Relaxed structures: Fddd TiGe2(001) on Pm-3m ScRh3(111)

4 cells of TiGe2(001) on 3 of ScRh3(111), with [1-10] along [1-21]; the film is strained by −3.9% and −5.0% in the plane and +3.1% along its normal. The learned potential PET-MAD placed the film on the substrate, for up to three pairs of terminations. DFT then relaxed up to 6 Å on each side of the interface, with the rest of the substrate held and the rest of the film rigid, and the same atoms of each slab alone.

The interface (48 Ge, 54 Rh, 18 Sc and 24 Ti atoms), relaxed in r2SCAN+rVV10:
144
Lattice="0 9.5306 0 -8.2538 -4.7653 0 0 0 38.4" pbc="T T F"
Sc -5.5 -3.175 6.891
Sc -8.251 1.59 6.891
Sc -2.749 1.59 6.891
Rh -8.252 -3.167 6.978
Rh -6.883 -0.796 6.975
Rh -4.121 -0.794 6.974
Rh -1.38 -0.796 6.975
Rh -5.501 1.598 6.978
Rh -6.872 3.971 6.974
Rh -4.131 3.97 6.975
Rh -1.369 3.971 6.974
Rh -2.749 6.363 6.978
Rh -6.866 -3.962 9.133
Rh -5.503 -1.603 9.134
Rh -6.891 0.802 9.135
Rh -4.115 0.804 9.133
Rh -1.389 0.802 9.135
Rh -2.752 3.162 9.134
Rh -4.14 5.568 9.135
Rh -1.364 5.569 9.133
Rh -0.001 7.928 9.134
Sc -2.754 -1.585 9.169
Sc -5.505 3.181 9.169
Sc -0.003 3.181 9.169
Rh -6.878 -2.383 11.377
Rh -4.127 -2.383 11.377
Sc -5.503 0 11.377
Rh -2.751 0 11.377
Sc 0 0 11.377
Rh -6.878 2.383 11.377
Rh -4.127 2.383 11.377
Rh -1.376 2.383 11.377
Rh -5.503 4.765 11.377
Sc -2.751 4.765 11.377
Rh 0 4.765 11.377
Rh -1.376 7.148 11.377
Rh -8.253 -3.158 13.631
Sc -5.496 -3.172 13.596
Rh -6.889 -0.797 13.626
Rh -4.111 -0.788 13.641
Sc -8.249 1.593 13.6
Rh -5.495 1.609 13.635
Sc -2.753 1.592 13.594
Rh -6.867 3.966 13.63
Rh -4.143 3.973 13.633
Rh -1.368 3.971 13.633
Rh -2.752 6.377 13.627
Rh -1.387 8.726 13.63
Rh -6.866 -3.936 15.833
Rh -5.507 -1.607 15.832
Rh -6.906 0.811 15.838
Rh -1.402 0.824 15.833
Rh -8.25 3.17 15.849
Rh -2.75 3.155 15.836
Rh -4.142 5.585 15.845
Rh -1.347 5.575 15.839
Sc -8.244 -1.569 15.921
Sc -2.751 -1.58 15.926
Rh -4.098 0.825 15.871
Sc -5.507 3.185 15.923
Sc -5.501 0.004 17.832
Sc -0.012 0.018 17.867
Sc -2.743 4.756 17.856
Rh -6.864 -2.379 18.219
Rh -4.146 -2.39 18.244
Rh -8.244 0.014 18.228
Rh -6.9 2.377 18.243
Rh -1.371 2.388 18.164
Rh -5.498 4.811 18.18
Rh -1.34 7.138 18.183
Rh -2.75 0.039 18.282
Rh -4.092 2.379 18.303
Ge -5.579 3.21 20.144
Ge -2.755 7.87 20.143
Ge -5.562 -1.596 20.246
Ge -6.874 0.736 20.241
Ge -1.382 0.796 20.25
Ge -6.922 5.485 20.235
Ge -1.469 5.541 20.234
Ge -2.72 3.148 20.257
Ti -0.016 3.144 20.262
Ti -4.106 0.791 20.392
Ti -4.185 5.522 20.378
Ti -0.045 7.864 20.383
Ge -7.63 -2.856 22.525
Ge -4.873 -2.805 22.546
Ti -6.252 -0.455 22.545
Ge -3.5 -0.481 22.541
Ge -7.623 1.887 22.546
Ti -2.133 1.916 22.537
Ti -6.246 4.303 22.521
Ge -0.739 4.325 22.529
Ti -2.124 6.71 22.521
Ge -0.745 -0.431 22.557
Ge -4.875 1.954 22.552
Ge -3.505 4.292 22.552
Ti -6.247 -2.843 24.766
Ge -7.639 -0.486 24.783
Ti -2.121 -0.463 24.773
Ge -4.857 -0.439 24.775
Ti -6.252 1.916 24.776
Ge -3.514 1.9 24.778
Ge -0.735 1.94 24.776
Ge -7.636 4.281 24.772
Ge -4.864 4.321 24.777
Ti -2.12 4.299 24.766
Ge -3.509 6.667 24.775
Ge -0.735 6.701 24.771
Ti -4.188 -1.655 27
Ge -6.915 -1.641 27.003
Ge -5.585 0.71 27.001
Ge -2.788 0.742 27.003
Ti -0.061 0.727 27
Ge -6.915 3.125 27.003
Ti -4.188 3.11 27
Ge -1.458 3.093 27.001
Ge -5.585 5.475 27.001
Ge -2.788 5.508 27.003
Ti -0.061 5.492 27
Ge -1.458 7.858 27.001
Ti -4.187 0.729 29.184
Ti -0.06 3.111 29.184
Ti -4.187 5.494 29.184
Ti -0.06 7.877 29.184
Ge -6.949 -4.006 29.252
Ge -5.548 -1.687 29.253
Ge -2.823 -1.623 29.252
Ge -1.421 0.696 29.253
Ge -6.949 0.76 29.252
Ge -5.548 3.079 29.253
Ge -2.823 3.142 29.252
Ge -1.421 5.461 29.253
Ti -6.248 -0.465 31.399
Ti -2.122 1.918 31.399
Ti -6.248 4.301 31.399
Ti -2.122 6.683 31.399
Ge -7.683 -2.798 31.537
Ge -3.556 -0.415 31.537
Ge -4.812 1.876 31.54
Ge -7.683 1.968 31.537
Ge -0.685 4.258 31.54
Ge -3.556 4.35 31.537
Ge -4.812 6.641 31.54
Ge -0.685 9.024 31.54

The slab of Pm-3m ScRh3(111) alone (54 Rh and 18 Sc atoms), relaxed in r2SCAN+rVV10:
72
Lattice="0 9.5306 0 -8.2538 -4.7653 0 0 0 25.6" pbc="T T F"
Sc -5.5 -3.175 7.189
Sc -8.251 1.59 7.189
Sc -2.749 1.59 7.189
Rh -8.252 -3.167 7.275
Rh -6.883 -0.796 7.272
Rh -4.121 -0.794 7.272
Rh -1.38 -0.796 7.272
Rh -5.501 1.598 7.275
Rh -6.872 3.971 7.272
Rh -4.131 3.97 7.272
Rh -1.369 3.971 7.272
Rh -2.749 6.363 7.275
Rh -6.866 -3.962 9.431
Rh -5.503 -1.603 9.432
Rh -6.891 0.802 9.433
Rh -4.115 0.804 9.431
Rh -1.389 0.802 9.433
Rh -2.752 3.162 9.432
Rh -4.14 5.568 9.433
Rh -1.364 5.569 9.431
Rh -0.001 7.928 9.432
Sc -2.754 -1.585 9.467
Sc -5.505 3.181 9.467
Sc -0.003 3.181 9.467
Rh -6.878 -2.383 11.674
Rh -4.127 -2.383 11.674
Sc -5.503 0 11.674
Rh -2.751 0 11.674
Sc 0 0 11.674
Rh -6.878 2.383 11.674
Rh -4.127 2.383 11.674
Rh -1.376 2.383 11.674
Rh -5.503 4.765 11.674
Sc -2.751 4.765 11.674
Rh 0 4.765 11.674
Rh -1.376 7.148 11.674
Rh -6.884 -0.796 13.935
Rh -4.129 -0.794 13.932
Rh -1.382 -0.796 13.935
Rh -5.505 1.593 13.935
Sc -2.751 1.587 13.909
Rh -0.003 1.593 13.935
Rh -6.88 3.971 13.932
Rh -4.133 3.969 13.935
Rh -1.377 3.971 13.932
Sc -5.502 6.353 13.909
Rh -2.754 6.358 13.935
Sc 0.001 6.353 13.909
Sc -8.252 -1.591 16.136
Sc -5.5 3.174 16.136
Sc -2.749 7.94 16.136
Rh -5.495 -1.579 16.163
Rh -6.858 0.781 16.166
Rh -4.134 0.781 16.163
Rh -1.356 0.781 16.166
Rh -8.247 3.187 16.163
Rh -2.744 3.187 16.163
Rh -6.885 5.546 16.163
Rh -4.107 5.547 16.166
Rh -1.382 5.546 16.163
Rh -6.897 -2.373 18.324
Rh -8.25 -0.01 18.326
Rh -2.748 -0.01 18.326
Rh -6.87 2.382 18.327
Rh -4.146 2.392 18.324
Rh -1.367 2.382 18.327
Rh -5.499 4.756 18.326
Rh -4.118 7.147 18.327
Rh -1.395 7.157 18.324
Sc -5.49 -0.008 18.393
Sc -8.242 4.757 18.393
Sc -2.739 4.757 18.393

The strained slab of Fddd TiGe2(001) alone (48 Ge and 24 Ti atoms), relaxed in r2SCAN+rVV10:
72
Lattice="0 9.5306 0 -8.2538 -4.7653 0 0 0 25.6" pbc="T T F"
Ge -6.535 0.629 7.03
Ge -2.411 3.013 7.035
Ge -5.951 3.276 7.024
Ge -1.821 5.655 7.031
Ge -7.005 -3.94 7.203
Ge -5.482 -1.688 7.204
Ge -2.875 -1.561 7.201
Ge -1.358 0.694 7.2
Ti -8.165 -1.386 7.481
Ti -4.039 0.996 7.482
Ti -4.32 5.287 7.48
Ti -0.191 7.67 7.482
Ge -7.623 -2.852 9.555
Ge -4.863 -2.781 9.555
Ti -6.237 -0.461 9.595
Ge -3.496 -0.471 9.554
Ge -0.736 -0.397 9.554
Ge -7.596 1.935 9.618
Ti -2.11 1.921 9.597
Ge -4.891 1.963 9.62
Ge -3.47 4.317 9.618
Ge -0.763 4.346 9.62
Ti -6.25 4.359 9.593
Ti -2.123 6.742 9.596
Ti -6.243 -2.817 11.828
Ge -7.637 -0.46 11.825
Ge -4.854 -0.418 11.818
Ti -2.116 -0.434 11.828
Ti -6.244 1.948 11.833
Ge -3.511 1.923 11.825
Ge -0.728 1.965 11.819
Ge -7.631 4.314 11.819
Ti -2.117 4.331 11.832
Ge -4.849 4.356 11.823
Ge -3.505 6.697 11.82
Ge -0.721 6.739 11.823
Ge -6.908 -1.61 14.055
Ti -4.181 -1.625 14.053
Ge -5.577 0.74 14.053
Ge -2.781 0.773 14.055
Ti -0.054 0.758 14.053
Ti -4.181 3.14 14.053
Ge -1.45 3.123 14.053
Ge -6.908 3.155 14.055
Ge -5.577 5.506 14.053
Ge -2.781 5.538 14.055
Ti -0.054 5.523 14.053
Ge -1.45 7.888 14.053
Ti -4.179 0.759 16.236
Ti -0.052 3.142 16.236
Ti -4.179 5.524 16.236
Ti -0.052 7.907 16.236
Ge -6.942 -3.975 16.303
Ge -5.54 -1.656 16.305
Ge -2.815 -1.593 16.303
Ge -1.413 0.727 16.305
Ge -6.942 0.79 16.303
Ge -5.54 3.109 16.305
Ge -2.815 3.173 16.303
Ge -1.413 5.492 16.305
Ti -6.241 -0.434 18.451
Ti -2.114 1.949 18.451
Ti -6.241 4.331 18.451
Ti -2.114 6.714 18.451
Ge -7.676 -2.767 18.588
Ge -3.549 -0.385 18.588
Ge -4.805 1.906 18.592
Ge -7.676 1.998 18.588
Ge -0.678 4.289 18.592
Ge -3.549 4.381 18.588
Ge -4.805 6.671 18.592
Ge -0.678 9.054 18.592
